Relaxed surfaces of SrRh2Ga2 (Fddd)

Miller indices refer to the conventional cell with roughly a = 5.8 Å, b = 10.5 Å, c = 13.4 Å. A slab's termination, or an adsorbate's site, needn't be the most stable one. Unless it was free, the lattice is the bulk crystal's, which may come from another functional.

A (111) slab (12 Ga, 12 Rh and 6 Sr atoms), relaxed in r2SCAN:
30
Lattice="5.9972 0 0 1.3952 7.1597 0 0 0 28.4344" pbc="T T F"
Sr 4.287 3.514 7.9
Ga 5.584 6.747 8.112
Rh 1.246 5.063 8.446
Ga 1.187 2.816 9.203
Rh 5.849 0.845 9.403
Rh 2.86 1.055 9.468
Ga 2.935 6.226 9.714
Rh 2.898 3.942 10.617
Ga 4.497 2.071 10.965
Sr 5.903 5.582 11.234
Sr 1.479 1.559 12.429
Ga 2.844 5.023 12.774
Rh 4.496 3.237 13.077
Ga 4.431 0.994 13.955
Rh 4.501 6.157 14.185
Rh 1.496 6.369 14.25
Ga 6.168 4.372 14.479
Rh 6.103 2.129 15.357
Ga 1.758 0.343 15.661
Sr 3.123 3.807 16.006
Sr 6.091 6.944 17.2
Ga 6.102 3.295 17.469
Rh 1.704 1.424 17.818
Ga 3.062 6.3 18.721
Rh 1.742 4.311 18.966
Rh 4.75 4.521 19.032
Ga 3.415 2.55 19.231
Rh 3.356 0.303 19.988
Ga 6.41 5.779 20.323
Sr 6.313 1.853 20.535

A (110) slab (20 Ga, 20 Rh and 10 Sr atoms), relaxed in r2SCAN:
50
Lattice="5.9972 0 0 0 13.3927 0 0 0 27.3624" pbc="T T F"
Ga 4.466 1.671 7.743
Ga 1.467 11.722 7.743
Rh 0.106 0.081 8.622
Rh 3.105 13.311 8.622
Rh 0.086 3.13 8.741
Sr 3.065 4.682 8.714
Sr 0.066 8.711 8.714
Rh 3.084 10.263 8.741
Ga 1.734 1.584 9.634
Ga 4.733 11.809 9.634
Ga 5.966 5.004 10.205
Ga 2.968 8.389 10.205
Sr 4.708 1.671 11.147
Rh 1.656 6.568 11.052
Rh 4.654 6.825 11.052
Sr 1.709 11.721 11.147
Rh 1.682 3.476 11.168
Rh 4.681 9.917 11.168
Ga 3.332 5.07 12.059
Ga 0.334 8.322 12.059
Ga 1.658 1.682 12.779
Ga 4.656 11.71 12.779
Rh 3.311 0.11 13.681
Rh 3.311 3.275 13.681
Sr 0.312 5.056 13.681
Sr 3.311 8.336 13.681
Rh 0.312 10.117 13.681
Rh 0.312 13.283 13.681
Ga 4.964 1.682 14.584
Ga 1.966 11.71 14.584
Ga 3.289 5.07 15.303
Ga 0.291 8.322 15.303
Sr 1.914 1.671 16.215
Rh 4.939 3.476 16.195
Rh 1.941 9.917 16.195
Sr 4.912 11.721 16.215
Rh 4.966 6.568 16.311
Rh 1.967 6.825 16.311
Ga 0.656 5.004 17.157
Ga 3.654 8.389 17.157
Ga 4.888 1.584 17.728
Ga 1.889 11.809 17.728
Rh 0.539 3.13 18.622
Sr 3.557 4.682 18.648
Sr 0.559 8.711 18.648
Rh 3.538 10.263 18.622
Rh 0.519 0.081 18.74
Rh 3.517 13.311 18.74
Ga 2.156 1.671 19.619
Ga 5.155 11.722 19.619

A (101) slab (16 Ga, 16 Rh and 8 Sr atoms), relaxed in r2SCAN:
40
Lattice="7.2944 0 0 0 10.5069 0 0 0 24.6071" pbc="T T F"
Rh 5.174 1.295 7.838
Rh 1.527 9.212 7.838
Ga 2.962 0.563 8.355
Ga 6.52 3.177 8.374
Sr 3.104 3.801 8.441
Sr 6.751 6.706 8.441
Ga 2.872 7.33 8.374
Ga 6.609 9.944 8.355
Rh 0.759 1.363 8.965
Rh 4.406 9.144 8.965
Rh 0.453 4.009 10.277
Rh 4.1 6.498 10.277
Sr 5.435 1.273 10.943
Sr 1.788 9.234 10.943
Ga 1.757 2.065 11.02
Ga 5.534 4.636 10.974
Ga 1.886 5.871 10.974
Ga 5.405 8.442 11.02
Rh 3.289 3.925 11.571
Rh 6.936 6.582 11.571
Rh 2.858 1.328 13.036
Rh 6.506 9.179 13.036
Ga 0.614 0.618 13.633
Ga 4.39 3.189 13.587
Ga 0.743 7.318 13.587
Ga 4.261 9.889 13.633
Sr 0.712 3.981 13.664
Sr 4.359 6.526 13.664
Rh 5.695 1.244 14.33
Rh 2.048 9.263 14.33
Rh 5.389 3.89 15.642
Rh 1.741 6.616 15.642
Sr 3.043 1.452 16.166
Ga 6.922 2.076 16.233
Ga 3.275 8.43 16.233
Sr 6.691 9.055 16.166
Ga 3.186 4.691 16.252
Ga 6.833 5.816 16.252
Rh 0.973 3.959 16.769
Rh 4.62 6.548 16.769

A (100) slab (16 Ga, 16 Rh and 8 Sr atoms), relaxed in r2SCAN:
40
Lattice="8.5111 0 0 2.0258 8.2665 0 0 0 25.5241" pbc="T T F"
Rh 3.38 0.903 7.772
Rh 2.902 7.363 7.772
Ga 1.081 1.499 7.897
Sr 7.396 4.133 7.912
Ga 5.201 6.767 7.897
Rh 7.578 0.994 9.133
Rh 7.214 7.273 9.133
Ga 5.183 1.488 9.185
Sr 3.141 4.133 9.152
Ga 9.609 6.779 9.185
Sr 2.128 0 10.574
Ga 8.547 2.594 10.635
Rh 6.16 3.205 10.576
Rh 8.633 5.062 10.576
Ga 6.245 5.673 10.635
Sr 6.383 0 12.019
Ga 4.308 2.644 12.024
Rh 1.909 3.166 12.043
Rh 4.373 5.101 12.043
Ga 1.973 5.623 12.024
Rh 3.36 0.968 13.481
Ga 0.96 1.489 13.5
Sr 7.396 4.133 13.505
Ga 5.321 6.777 13.5
Rh 2.922 7.299 13.481
Rh 7.62 0.928 14.948
Ga 5.232 1.54 14.889
Sr 3.141 4.133 14.95
Ga 9.56 6.727 14.889
Rh 7.173 7.338 14.948
Ga 8.596 2.646 16.339
Ga 6.196 5.621 16.339
Sr 2.128 0 16.372
Rh 6.202 3.14 16.392
Rh 8.591 5.127 16.392
Sr 6.383 0 17.612
Ga 4.188 2.634 17.627
Ga 2.094 5.633 17.627
Rh 1.889 3.23 17.752
Rh 4.392 5.036 17.752
